Relaxed point defects in CdZn2Sn3N6 (P21)

Each is one defect in a periodic cell, named by the atoms that it adds and removes. Nearby atoms may have rearranged, and its site needn't be the most stable one. Unless it was free, the lattice is the bulk crystal's, which may come from another functional.

Cd in place of one N atom (Cd9N47Sn24Zn16, charge +2, atomic moments summing to 0.7 μB), relaxed in r2SCAN+rVV10:
96
Lattice="-5.9207 0 -10.2114 5.9434 0 -10.2039 5.9321 -11.0904 0.0038" pbc="T T T"
N 0.978 -0.698 -18.882
Sn 1.037 -2.765 -18.758
N 5.009 -9.015 -18.728
Zn 4.049 -8.32 -17.078
N 4.155 -6.3 -17.026
Cd 2.063 -5.527 -16.987
N 2.046 -3.283 -17.029
N 4.981 -9.06 -15.46
N -0.901 -3.444 -15.456
Sn 6.869 -8.327 -15.267
Sn 4.983 -5.549 -15.296
Sn 1.03 -2.737 -15.315
Sn -0.979 -0.024 -15.319
N 0.983 -6.258 -15.165
N 0.963 -0.689 -15.166
Cd 3.925 -8.331 -13.663
N 1.832 -9.074 -13.606
N 7.762 -9.074 -13.577
N 3.94 -6.07 -13.578
N 1.85 -3.526 -13.601
Cd -1.985 -2.778 -13.601
Cd 3.947 -2.783 -13.605
N -2.018 -0.514 -13.605
N 3.911 -0.519 -13.585
Zn 1.974 -5.547 -13.547
Zn 1.952 -0.009 -13.546
Sn 0.943 -8.328 -11.913
N 0.993 -6.261 -11.902
N 6.94 -6.238 -11.892
Sn -0.967 -5.55 -11.886
Sn 5.006 -5.479 -11.902
Sn 1.031 -2.77 -11.873
N 0.987 -0.695 -11.887
Sn -0.98 -0.033 -11.891
Sn 4.937 -0.029 -11.862
N 5.03 -9.05 -11.768
Sn 6.964 -8.306 -11.842
N -0.895 -3.5 -11.775
N 5.034 -3.439 -11.751
Zn 3.696 -8.074 -10.785
Zn 1.993 -5.526 -10.272
Zn 7.971 -5.518 -10.281
N -2.055 -0.811 -10.296
Zn -3.93 -0.007 -10.271
N 2.037 -9.012 -10.226
N 8.005 -9.034 -10.2
N -1.994 -6.259 -10.223
N 3.938 -6.202 -10.235
N -3.891 -3.481 -10.218
N 2.071 -3.498 -10.228
Zn -1.975 -2.868 -10.213
Zn 3.972 -2.768 -10.161
N 3.914 -0.716 -10.198
Zn 2.004 -0.008 -10.245
Zn 9.911 -8.312 -10.147
N 0.968 -6.228 -8.671
N 6.957 -6.168 -8.66
N 0.957 -0.781 -8.677
Sn -0.983 -5.539 -8.556
Sn 5 -5.528 -8.55
Sn -1.038 -0.366 -8.556
Sn 4.958 -0.003 -8.551
Cd 4.366 -8.856 -8.49
Sn 0.995 -8.281 -8.55
Sn 7.058 -8.236 -8.535
N -0.937 -3.457 -8.527
N 4.989 -3.471 -8.523
Sn 1.07 -2.845 -8.546
Zn 4.025 -2.774 -6.867
N 2.017 -8.821 -6.8
N 8.014 -8.838 -6.807
N 4.135 -6.249 -6.8
Cd 1.999 -5.533 -6.799
N 2.068 -3.297 -6.805
Zn -1.93 -2.882 -6.825
N 4.114 -0.753 -6.836
Cd -3.917 -0.017 -6.817
Cd 2.007 -0.017 -6.837
N -1.853 -0.859 -6.746
Zn 3.73 -8.067 -6.202
N 5.025 -9.063 -5.205
N -0.907 -3.508 -5.228
Sn 6.949 -8.302 -5.123
Sn 5.009 -5.474 -5.069
Sn 1.01 -2.765 -5.108
Sn -0.975 -0.037 -5.081
N 0.962 -6.28 -4.953
N 0.959 -0.712 -4.973
N 3.928 -6.07 -3.405
Zn 1.963 -5.547 -3.355
N 1.84 -3.526 -3.388
Zn 1.944 -0.008 -3.357
Cd 3.91 -8.331 -3.32
Sn 1.03 -2.742 -1.667
N 0.973 -0.673 -1.697
N 4.97 -9.056 -1.526

Cd in place of one Sn atom (Cd9N48Sn23Zn16, charge -2), relaxed in r2SCAN+rVV10:
96
Lattice="-5.9207 0 -10.2114 5.9434 0 -10.2039 5.9321 -11.0904 0.0038" pbc="T T T"
N 0.957 -0.699 -18.865
Sn 1.022 -2.759 -18.756
N 4.982 -9.02 -18.712
Zn 4.02 -8.322 -17.07
N 4.135 -6.289 -17.022
Cd 2.028 -5.552 -17.024
N 2.048 -3.289 -17.028
N -0.919 -3.486 -15.452
N 5.002 -9.021 -15.449
Sn 4.959 -11.078 -15.308
Sn 6.931 -8.311 -15.319
Sn 4.97 -5.528 -15.299
Sn 1.009 -2.756 -15.314
N 0.962 -6.261 -15.174
N 0.94 -0.71 -15.186
N 3.831 -0.546 -13.731
N 1.849 -9.062 -13.602
N 7.749 -9.069 -13.599
Cd 3.94 -8.326 -13.591
N 3.93 -6.059 -13.59
Zn 1.959 -5.548 -13.556
N 1.843 -3.527 -13.599
Cd -2.001 -2.79 -13.593
Cd 3.955 -2.732 -13.573
N -2.001 -0.52 -13.609
Zn 1.953 -0.015 -13.568
Cd 10.861 -11.077 -11.866
Sn 0.99 -8.321 -11.869
Sn 6.948 -8.324 -11.861
N 1.018 -6.224 -11.898
N 6.917 -6.249 -11.889
Sn -0.974 -5.595 -11.873
Sn 4.959 -5.528 -11.868
Sn 1.007 -2.784 -11.868
N 0.97 -0.706 -11.902
Sn -0.992 -0.008 -11.882
N -0.925 -3.514 -11.752
N 5.01 -9.032 -11.746
N 5.023 -3.48 -11.732
Zn 2.008 -5.55 -10.254
Zn -3.932 -0.008 -10.272
Zn 2.02 -0.013 -10.26
N 2.047 -9.023 -10.203
N 7.966 -9.029 -10.197
Zn 3.952 -8.317 -10.169
Zn 9.891 -8.316 -10.153
N 3.929 -6.256 -10.21
N -2.025 -6.231 -10.19
Zn 7.932 -5.537 -10.245
N -3.894 -3.495 -10.198
N 2.028 -3.501 -10.203
Zn -1.978 -2.782 -10.172
N -1.998 -0.719 -10.217
Zn 3.951 -2.754 -10.149
N 3.824 -0.779 -10.087
N 0.948 -6.26 -8.665
N 6.882 -6.262 -8.659
N 0.937 -0.698 -8.665
Sn 4.943 -11.085 -8.562
Sn 0.999 -8.329 -8.554
Sn 4.918 -0.016 -8.577
N 4.973 -9.007 -8.528
Sn 6.941 -8.323 -8.542
Sn -0.981 -5.529 -8.548
Sn 4.952 -5.545 -8.545
N -0.947 -3.458 -8.519
N 4.985 -3.482 -8.503
Sn 1.02 -2.753 -8.549
Zn 4.003 -8.323 -6.868
Zn -1.926 -2.766 -6.863
Zn 4.011 -2.768 -6.857
N -1.819 -0.746 -6.86
N 2.033 -8.827 -6.825
N 7.972 -8.826 -6.819
N 4.119 -6.293 -6.817
Cd 2.015 -5.551 -6.819
N 2.038 -3.287 -6.822
N 4.12 -0.747 -6.803
Cd -3.917 -0.011 -6.817
Cd 2.023 -0.01 -6.828
N 5.002 -9.032 -5.275
N -0.933 -3.484 -5.252
Sn 6.92 -8.319 -5.105
Sn 4.955 -5.538 -5.09
Sn 0.991 -2.753 -5.107
Sn -1.004 -0.005 -5.108
N 0.949 -6.259 -4.966
N 0.946 -0.702 -4.987
Cd 3.935 -8.38 -3.397
N 3.904 -6.063 -3.394
N 1.816 -3.539 -3.395
Zn 1.944 -5.554 -3.346
Zn 1.932 -0.013 -3.344
Sn 1.013 -2.724 -1.657
N 1.125 -0.711 -1.692
N 4.971 -8.832 -1.536

Cd in place of one Sn atom (Cd9N48Sn23Zn16, charge -1, atomic moments summing to 0.8 μB), relaxed in r2SCAN+rVV10:
96
Lattice="-5.9207 0 -10.2114 5.9434 0 -10.2039 5.9321 -11.0904 0.0038" pbc="T T T"
N 0.958 -0.703 -18.882
Sn 1.022 -2.768 -18.757
N 4.981 -9.015 -18.726
Zn 4.015 -8.318 -17.076
N 4.134 -6.29 -17.024
Cd 2.028 -5.551 -17.023
N 2.048 -3.284 -17.029
N 5.001 -9.021 -15.459
N -0.921 -3.484 -15.455
Sn 4.958 -11.075 -15.312
Sn 6.931 -8.308 -15.32
Sn 4.969 -5.531 -15.301
Sn 1.009 -2.762 -15.314
N 0.962 -6.258 -15.173
N 0.943 -0.71 -15.189
N 3.824 -0.552 -13.72
N 1.847 -9.064 -13.602
N 7.749 -9.071 -13.598
Cd 3.942 -8.324 -13.595
N 3.929 -6.059 -13.591
Zn 1.959 -5.547 -13.556
N 1.844 -3.524 -13.598
Cd -1.999 -2.792 -13.595
Cd 3.957 -2.745 -13.574
N -2.003 -0.52 -13.611
Zn 1.946 -0.015 -13.569
Cd 10.869 -11.079 -11.872
Sn 1.001 -8.313 -11.868
Sn 6.944 -8.323 -11.86
N 1.014 -6.222 -11.898
N 6.918 -6.249 -11.889
Sn -0.974 -5.581 -11.873
Sn 4.958 -5.536 -11.868
Sn 1.008 -2.785 -11.867
N 0.971 -0.703 -11.901
Sn -0.992 -0.004 -11.881
N -0.925 -3.503 -11.751
N 5.007 -9.03 -11.746
N 5.021 -3.483 -11.732
Zn 2.008 -5.548 -10.254
Zn -3.923 -0.003 -10.272
Zn 2.016 -0.012 -10.258
N 2.047 -9.027 -10.202
N 7.966 -9.032 -10.197
Zn 3.952 -8.316 -10.167
Zn 9.882 -8.309 -10.159
N 3.927 -6.257 -10.209
N -2.022 -6.233 -10.195
Zn 7.934 -5.54 -10.247
N -3.891 -3.496 -10.198
N 2.032 -3.498 -10.203
Zn -1.977 -2.78 -10.17
Zn 3.954 -2.76 -10.154
N -1.998 -0.717 -10.213
N 3.823 -0.781 -10.1
N 0.948 -6.257 -8.665
N 6.883 -6.26 -8.659
N 0.941 -0.699 -8.661
Sn 4.944 -11.081 -8.557
Sn 1.003 -8.322 -8.553
Sn 4.924 -0.01 -8.582
N 4.971 -9.006 -8.522
Sn 6.94 -8.32 -8.541
Sn -0.982 -5.529 -8.549
Sn 4.951 -5.548 -8.545
N -0.95 -3.456 -8.517
N 4.981 -3.48 -8.507
Sn 1.019 -2.76 -8.549
Zn 4 -8.321 -6.863
Zn -1.926 -2.767 -6.861
Zn 4.01 -2.77 -6.859
N 2.032 -8.832 -6.825
N 7.97 -8.831 -6.819
N 4.118 -6.293 -6.815
Cd 2.015 -5.55 -6.818
N 2.039 -3.283 -6.821
N -1.816 -0.746 -6.848
N 4.122 -0.747 -6.815
Cd -3.918 -0.013 -6.826
Cd 2.02 -0.012 -6.817
N 4.999 -9.029 -5.263
N -0.935 -3.484 -5.251
Sn 4.932 -11.089 -5.098
Sn 6.922 -8.314 -5.106
Sn 4.955 -5.538 -5.09
Sn 0.991 -2.761 -5.107
N 0.95 -6.258 -4.966
N 0.945 -0.706 -4.967
Cd 3.928 -8.369 -3.391
N 3.905 -6.065 -3.39
N 1.818 -3.539 -3.394
Zn 1.944 -5.556 -3.344
Zn 1.94 -0.005 -3.341
Sn 1.016 -2.74 -1.656
N 1.117 -0.715 -1.691
N 4.981 -8.852 -1.532

Zn in place of one N atom (Cd8N47Sn24Zn17, charge +1), loosely relaxed in r2SCAN+rVV10:
96
Lattice="-5.9207 0 -10.2114 5.9434 0 -10.2039 5.9321 -11.0904 0.0038" pbc="T T T"
N 0.971 -0.712 -18.866
Sn 1.029 -2.787 -18.75
N 4.905 -9.03 -18.726
Zn 3.984 -8.318 -17.061
N 4.137 -6.298 -17.028
Cd 2.019 -5.584 -17.029
N 2.05 -3.304 -17.024
Cd 2.023 -0.103 -16.976
N 5.021 -9.05 -15.483
N -0.917 -3.463 -15.448
Sn 6.927 -8.326 -15.3
Sn 4.978 -5.549 -15.308
Sn 1.019 -2.775 -15.309
Sn -0.964 -0.013 -15.311
N 0.967 -6.257 -15.16
N 0.965 -0.721 -15.144
Cd 3.954 -8.334 -13.655
N 1.851 -9.072 -13.589
N 7.776 -9.076 -13.591
N 3.933 -6.071 -13.593
N 1.849 -3.531 -13.588
Cd -1.989 -2.775 -13.593
Cd 3.944 -2.776 -13.609
N -2.008 -0.509 -13.601
N 3.924 -0.511 -13.577
Zn 1.967 -5.552 -13.547
Zn 1.961 -0.01 -13.536
Sn 0.986 -8.316 -11.893
N 0.989 -6.25 -11.89
N 6.922 -6.236 -11.901
Sn -0.979 -5.545 -11.874
Sn 4.982 -5.492 -11.905
Sn 1.021 -2.768 -11.866
N 0.989 -0.696 -11.889
Sn -0.977 -0.025 -11.88
Sn 4.951 -0.015 -11.856
N 5.029 -9.041 -11.765
Sn 6.972 -8.309 -11.85
N -0.909 -3.49 -11.756
N 5.021 -3.448 -11.752
Zn 3.856 -8.103 -10.57
Zn 7.951 -11.086 -10.254
Zn 7.933 -5.559 -10.253
Zn 1.987 -5.505 -10.267
Zn -3.936 -0.078 -10.274
N 7.978 -9.038 -10.204
Zn 9.843 -8.307 -10.158
N -2.015 -6.256 -10.219
N 3.917 -6.188 -10.233
N -3.89 -3.495 -10.209
N 2.052 -3.474 -10.207
Zn -1.977 -2.8 -10.184
Zn 3.964 -2.774 -10.157
N -2.009 -0.76 -10.244
N 3.925 -0.723 -10.201
N 2.018 -8.993 -10.134
N 6.903 -6.293 -8.671
N 0.91 -6.165 -8.673
N 0.975 -0.725 -8.667
Sn 0.812 -8.19 -8.55
Sn -1.045 -5.485 -8.553
Sn 4.99 -5.549 -8.554
Zn 3.249 -9.384 -8.522
Sn 6.834 -8.406 -8.533
N 4.983 -3.482 -8.52
N -0.963 -3.429 -8.522
Sn 1.024 -2.79 -8.543
Sn -0.956 -0.071 -8.537
Sn 4.949 -0.016 -8.544
N 2.022 -8.82 -6.909
Zn 4.017 -2.783 -6.864
N 7.978 -8.831 -6.811
N 4.119 -6.237 -6.807
Cd 2 -5.518 -6.812
N 2.049 -3.277 -6.818
Zn -1.925 -2.824 -6.837
N -1.796 -0.815 -6.777
N 4.129 -0.763 -6.82
Cd 2.033 0 -6.807
Zn 3.923 -8.132 -6.478
N 5.023 -9.052 -5.207
N -0.915 -3.504 -5.235
Sn 6.957 -8.307 -5.111
Sn 4.982 -5.499 -5.066
Sn 1.003 -2.762 -5.108
Sn -0.967 -0.026 -5.079
N 0.964 -6.279 -4.973
N 0.965 -0.711 -4.956
N 3.917 -6.073 -3.386
Zn 1.954 -5.554 -3.358
N 1.837 -3.53 -3.392
Cd 3.933 -8.335 -3.335
Zn 1.952 -0.008 -3.349
Sn 1.021 -2.769 -1.663
N 0.979 -0.692 -1.694
N 5.002 -9.041 -1.502

Zn in place of one N atom (Cd8N47Sn24Zn17, charge +3), relaxed in r2SCAN+rVV10:
96
Lattice="-5.9207 0 -10.2114 5.9434 0 -10.2039 5.9321 -11.0904 0.0038" pbc="T T T"
N 4.983 -8.998 -18.875
N 0.968 -0.702 -18.905
Sn 1.053 -2.759 -18.744
Sn -0.942 -0.013 -18.728
Zn 4 -8.308 -17.055
N 4.151 -6.296 -17.069
Cd 2.045 -5.543 -17.006
N 2.066 -3.277 -17.023
N 5.013 -9.004 -15.48
N -0.927 -3.512 -15.481
Sn 4.962 -11.057 -15.312
Sn 6.963 -8.332 -15.317
Sn 5.008 -5.587 -15.337
Sn 0.974 -2.753 -15.342
N 0.969 -6.275 -15.179
N 0.949 -0.698 -15.186
Cd 3.829 -2.98 -13.878
N 3.863 -0.631 -13.696
N 1.828 -9.065 -13.589
N 7.808 -9.054 -13.56
Cd 3.926 -8.291 -13.605
N 3.92 -5.99 -13.609
Zn 1.917 -5.575 -13.559
N 1.76 -3.547 -13.606
Cd -1.929 -2.74 -13.647
N -2.01 -0.485 -13.613
Zn 1.934 -0.001 -13.562
Sn 4.961 -0.967 -12.034
Sn 4.943 -11.042 -11.891
Sn 0.922 -8.323 -11.899
Sn 6.924 -8.24 -11.874
N 0.965 -6.244 -11.888
N 6.914 -6.15 -11.892
Sn -0.978 -5.5 -11.872
Sn 4.948 -5.468 -11.904
Sn 0.998 -2.729 -11.886
N 0.977 -0.658 -11.906
N 5.008 -8.974 -11.756
N -0.929 -3.447 -11.761
N 5.07 -3.258 -11.812
Zn 10.572 -9.545 -10.964
N 3.986 -0.283 -10.358
Zn 1.995 -11.072 -10.278
Zn 7.89 -11.024 -10.287
Zn 1.992 -5.538 -10.273
N 1.999 -9.008 -10.242
N 7.943 -8.937 -10.178
Zn 3.917 -8.268 -10.207
N 3.933 -6.165 -10.232
N -2.008 -6.085 -10.162
Zn 7.9 -5.512 -10.207
N 2.035 -3.443 -10.229
Zn -1.929 -2.723 -10.164
N -2.022 -0.677 -10.247
N -3.822 -3.497 -10.146
Zn 3.94 -3.061 -10.111
Zn 9.523 -7.891 -9.638
N 0.976 -6.211 -8.67
N 0.967 -0.639 -8.695
Sn 4.931 -11.074 -8.578
Sn 1.029 -8.265 -8.561
N 6.879 -6.257 -8.639
N 4.888 -8.995 -8.525
Sn 6.828 -8.314 -8.492
Sn 4.954 -5.554 -8.514
Sn -0.919 -5.425 -8.516
N 5.007 -3.462 -8.516
N -0.909 -3.379 -8.538
Sn 1.047 -2.697 -8.548
N 2.068 -3.271 -6.852
Zn -1.913 -2.756 -6.893
Zn 4.016 -2.779 -6.856
N -1.805 -0.743 -6.854
N 2.014 -8.849 -6.846
N 7.957 -8.833 -6.832
Zn 3.972 -8.331 -6.828
N 4.123 -6.312 -6.8
Cd 2.041 -5.533 -6.809
N 4.111 -0.744 -6.829
Cd -3.905 -0.016 -6.826
Cd 2.007 -0.001 -6.81
N -0.86 -3.543 -5.348
N 4.986 -9.047 -5.207
Sn 6.921 -8.319 -5.109
Sn 4.963 -5.561 -5.078
Sn 1.035 -2.777 -5.135
Sn -0.965 -0.013 -5.135
N 0.983 -6.289 -4.97
N 0.951 -0.731 -4.957
N 1.919 -3.587 -3.46
N 3.944 -6.142 -3.352
Zn 1.993 -5.603 -3.38
Zn 1.947 0 -3.365
Cd 3.986 -8.398 -3.325
Sn 1.25 -2.894 -1.679
N 1.058 -0.81 -1.717

Zn in place of one N atom (Cd8N47Sn24Zn17, charge -1), relaxed in r2SCAN+rVV10:
96
Lattice="-5.9207 0 -10.2114 5.9434 0 -10.2039 5.9321 -11.0904 0.0038" pbc="T T T"
N 0.951 -0.692 -18.902
N 4.987 -9.023 -18.769
Sn 1.032 -2.756 -18.759
Zn 3.995 -8.32 -17.053
N 4.158 -6.302 -17.036
Cd 2.052 -5.551 -17.038
N 2.059 -3.287 -17.041
N 4.966 -9.055 -15.48
N -0.91 -3.438 -15.466
Sn 6.884 -8.349 -15.351
Sn 5.002 -5.558 -15.31
Sn 1.02 -2.729 -15.338
Sn -1.004 -0.018 -15.32
N 0.986 -6.254 -15.178
N 0.936 -0.683 -15.198
N 3.87 -0.677 -13.67
N 1.879 -9.057 -13.587
N 7.758 -9.111 -13.628
Cd 3.987 -8.34 -13.589
N 3.957 -6.075 -13.603
Zn 2.011 -5.496 -13.609
N 1.833 -3.494 -13.625
Cd 3.968 -2.896 -13.619
Cd -1.976 -2.797 -13.58
N -2.029 -0.519 -13.594
Zn 1.957 -0.053 -13.574
Sn 7.006 -8.335 -11.864
Sn 1.11 -8.148 -11.888
N 6.953 -6.26 -11.889
N 1.127 -6.061 -11.903
Sn -0.927 -5.599 -11.865
Sn 4.975 -5.58 -11.866
Sn 1.017 -2.8 -11.867
N 0.986 -0.713 -11.899
Sn 4.856 -0.14 -11.896
Sn -0.972 -0.007 -11.884
N 5.061 -9.031 -11.739
N -0.915 -3.52 -11.74
N 5.026 -3.525 -11.736
Zn 1.976 -11.089 -10.312
N 2.068 -9.022 -10.235
Zn 3.977 -8.322 -10.177
N 3.947 -6.271 -10.196
Zn 2.06 -5.496 -10.213
Zn 7.915 -5.519 -10.241
N -3.883 -3.49 -10.198
N 2.034 -3.471 -10.184
Zn -1.971 -2.778 -10.183
N 3.864 -0.853 -10.171
N -2.033 -0.715 -10.242
Zn 2.011 -0.036 -10.247
N 7.955 -9.045 -10.14
N -2.013 -6.154 -10.142
Zn 3.961 -2.856 -10.134
Zn 9.602 -8.056 -9.674
N 6.89 -6.284 -8.658
N 0.972 -6.242 -8.667
N 0.925 -0.674 -8.661
Sn 1.025 -8.305 -8.588
Sn -1.027 -0.024 -8.564
Sn 4.919 -0.033 -8.597
N 4.909 -9.039 -8.51
Sn 6.847 -8.345 -8.498
Sn 4.966 -5.556 -8.535
Sn -0.929 -5.462 -8.511
N 5.004 -3.491 -8.499
N -0.936 -3.406 -8.517
Sn 1.033 -2.73 -8.536
Zn 3.976 -8.327 -6.868
Zn -1.925 -2.77 -6.854
Zn 4.01 -2.77 -6.876
N 2.015 -8.831 -6.846
N 7.956 -8.828 -6.819
N 4.143 -6.307 -6.8
Cd 2.041 -5.556 -6.803
N 2.053 -3.291 -6.825
N -1.835 -0.752 -6.826
N 4.102 -0.745 -6.846
Cd -3.932 -0.002 -6.844
Cd 2.003 -0.002 -6.81
N 5.025 -9.065 -5.268
N -0.897 -3.514 -5.283
Sn 6.946 -8.309 -5.089
Sn 5.004 -5.482 -5.115
Sn 1.015 -2.763 -5.114
Sn -0.993 -0.038 -5.093
N 0.976 -6.297 -4.962
N 0.951 -0.71 -4.959
Cd 3.779 -8.171 -3.725
N 3.936 -5.982 -3.41
N 1.839 -3.543 -3.402
Zn 1.947 -5.55 -3.348
Zn 1.918 -0.004 -3.314
Sn 1.016 -2.808 -1.663
N 0.942 -0.755 -1.703
Zn 4.658 -8.806 -1.46

Zn in place of one N atom (Cd8N47Sn24Zn17, charge +2, atomic moments summing to 0.7 μB), loosely relaxed in r2SCAN+rVV10:
96
Lattice="-5.9207 0 -10.2114 5.9434 0 -10.2039 5.9321 -11.0904 0.0038" pbc="T T T"
N 0.97 -0.71 -18.867
Sn 1.026 -2.784 -18.75
N 4.907 -9.029 -18.726
Zn 3.987 -8.318 -17.06
N 4.131 -6.299 -17.03
Cd 2.017 -5.572 -17.021
N 2.047 -3.302 -17.025
Cd 2.017 -0.109 -16.979
N 5.027 -9.054 -15.485
N -0.916 -3.46 -15.447
Sn 6.931 -8.331 -15.306
Sn 4.976 -5.551 -15.309
Sn 1.019 -2.776 -15.305
Sn -0.962 -0.019 -15.309
N 0.965 -6.258 -15.159
N 0.968 -0.721 -15.144
Cd 3.957 -8.335 -13.656
N 1.854 -9.075 -13.585
N 7.78 -9.079 -13.596
N 3.932 -6.076 -13.594
N 1.849 -3.534 -13.586
Cd -1.991 -2.778 -13.593
Cd 3.943 -2.78 -13.609
N -2.01 -0.51 -13.601
N 3.922 -0.513 -13.576
Zn 1.967 -5.554 -13.546
Zn 1.96 -0.015 -13.535
Sn 0.99 -8.319 -11.889
Sn 6.961 -8.305 -11.864
N 0.989 -6.256 -11.886
N 6.919 -6.236 -11.904
Sn -0.981 -5.545 -11.872
Sn 4.98 -5.487 -11.909
Sn 1.019 -2.77 -11.866
N 0.984 -0.697 -11.888
Sn -0.98 -0.027 -11.882
Sn 4.953 -0.022 -11.856
N 5.026 -9.044 -11.763
N -0.912 -3.49 -11.754
N 5.02 -3.445 -11.752
Zn 3.852 -8.09 -10.584
Zn 7.932 -5.552 -10.264
Zn 1.984 -5.502 -10.267
Zn -3.941 -0.081 -10.273
Zn 2.018 -0.004 -10.263
N 7.966 -9.039 -10.211
Zn 9.849 -8.308 -10.161
N -2.02 -6.257 -10.219
N 3.915 -6.182 -10.237
N -3.893 -3.495 -10.206
N 2.051 -3.474 -10.208
Zn -1.981 -2.806 -10.184
Zn 3.963 -2.772 -10.159
N -2.013 -0.757 -10.239
N 3.923 -0.72 -10.202
N 2.033 -8.994 -10.122
N 6.887 -6.273 -8.672
N 0.909 -6.167 -8.672
N 0.984 -0.726 -8.666
Sn 0.814 -8.19 -8.551
Sn -1.046 -5.484 -8.554
Sn 4.97 -5.537 -8.554
Zn 3.287 -9.367 -8.523
Sn 6.9 -8.358 -8.536
N 4.979 -3.474 -8.52
N -0.963 -3.426 -8.521
Sn 1.03 -2.797 -8.542
Sn -0.95 -0.11 -8.539
Sn 4.947 -0.017 -8.546
N 2.038 -8.824 -6.922
Zn 4.017 -2.781 -6.861
N 7.967 -8.837 -6.804
N 4.119 -6.233 -6.804
Cd 1.999 -5.515 -6.81
N 2.05 -3.276 -6.815
Zn -1.93 -2.826 -6.836
N -1.803 -0.81 -6.78
N 4.131 -0.761 -6.819
Cd 2.034 -0.013 -6.799
Zn 3.921 -8.119 -6.464
N 5.02 -9.056 -5.209
N -0.918 -3.505 -5.238
Sn 6.946 -8.304 -5.099
Sn 4.981 -5.494 -5.061
Sn 1.001 -2.766 -5.107
Sn -0.97 -0.028 -5.076
N 0.964 -6.287 -4.978
N 0.959 -0.713 -4.956
N 3.917 -6.076 -3.385
Zn 1.954 -5.555 -3.361
N 1.836 -3.534 -3.392
Cd 3.936 -8.336 -3.332
Zn 1.951 -0.013 -3.349
Sn 1.021 -2.772 -1.665
N 0.982 -0.694 -1.694
N 5.009 -9.046 -1.501

Sn in place of one N atom (Cd8N47Sn25Zn16, charge +1), loosely relaxed in r2SCAN+rVV10:
96
Lattice="-5.9207 0 -10.2114 5.9434 0 -10.2039 5.9321 -11.0904 0.0038" pbc="T T T"
N 0.968 -0.714 -18.883
Sn 1.018 -2.785 -18.756
N 5.01 -9.015 -18.727
Zn 4.062 -8.331 -17.056
N 4.149 -6.31 -17.019
Cd 2.056 -5.528 -16.976
N 2.025 -3.29 -17.022
N 4.914 -9.055 -15.39
N -0.914 -3.409 -15.429
Sn 4.964 -5.562 -15.286
Sn 1.021 -2.725 -15.31
Sn -1 -0.021 -15.305
Sn 6.808 -8.334 -15.228
N 0.96 -6.253 -15.159
N 0.946 -0.679 -15.161
N 1.78 -9.073 -13.634
Cd 3.882 -8.35 -13.568
N 3.923 -6.086 -13.572
N 1.84 -3.524 -13.598
Cd -2.002 -2.755 -13.58
Cd 3.929 -2.76 -13.623
N -2.037 -0.488 -13.58
N 3.888 -0.495 -13.609
N 7.705 -9.072 -13.54
Zn 1.96 -5.551 -13.545
Zn 1.92 -0.001 -13.533
Sn 0.877 -8.34 -11.946
N 0.97 -6.272 -11.911
N 6.918 -6.234 -11.886
Sn -0.986 -5.562 -11.888
Sn 4.994 -5.446 -11.916
Sn 1.013 -2.77 -11.869
N 0.961 -0.693 -11.877
Sn 4.911 -0.028 -11.876
Sn 6.937 -8.302 -11.798
N -0.907 -3.516 -11.777
N 5.021 -3.404 -11.774
Sn -1.014 -0.038 -11.844
N 4.988 -9.043 -11.598
Zn 3.586 -7.999 -10.683
N 1.934 -9.041 -10.296
N 3.92 -6.11 -10.278
Zn 1.967 -5.527 -10.283
Zn 7.954 -5.518 -10.272
N -2.073 -0.875 -10.284
Zn -3.931 -0.032 -10.279
N 8.041 -9.039 -10.209
Zn 9.923 -8.32 -10.163
N -2.005 -6.268 -10.223
N -3.916 -3.49 -10.224
N 2.059 -3.509 -10.24
Zn -1.991 -2.896 -10.205
Zn 3.964 -2.779 -10.158
N 3.908 -0.72 -10.2
Zn 1.99 -0.016 -10.226
N 0.972 -6.258 -8.672
N 0.989 -0.85 -8.675
N 6.968 -6.154 -8.648
Sn -0.982 -5.575 -8.554
Sn -1.006 -0.388 -8.553
Sn 4.955 -0.004 -8.552
Sn 4.555 -8.893 -8.541
Sn 1.027 -8.318 -8.547
Sn 7.13 -8.231 -8.528
Sn 4.98 -5.566 -8.545
N -0.94 -3.501 -8.523
N 4.975 -3.489 -8.522
Sn 1.068 -2.887 -8.54
Zn 4.02 -2.781 -6.866
Cd 1.993 -0.02 -6.853
N 8.049 -8.843 -6.786
N 4.111 -6.165 -6.754
Cd 1.964 -5.547 -6.786
N 2.063 -3.315 -6.789
Zn -1.94 -2.907 -6.825
N -1.863 -0.915 -6.751
N 4.108 -0.751 -6.831
Cd -3.908 -0.031 -6.821
N 1.91 -8.852 -6.729
Zn 3.654 -8.025 -6.342
N 4.984 -9.053 -5.344
Sn 6.92 -8.296 -5.154
N -0.918 -3.525 -5.219
Sn 0.994 -2.769 -5.109
Sn -1.002 -0.036 -5.121
Sn 4.992 -5.443 -5.048
N 0.936 -0.713 -4.983
N 0.939 -6.286 -4.932
Cd 3.864 -8.345 -3.41
N 3.91 -6.082 -3.401
N 1.833 -3.525 -3.388
Zn 1.914 -0.002 -3.37
Zn 1.95 -5.551 -3.345
Sn 1.02 -2.732 -1.671
N 0.95 -0.667 -1.71
N 4.9 -9.053 -1.59
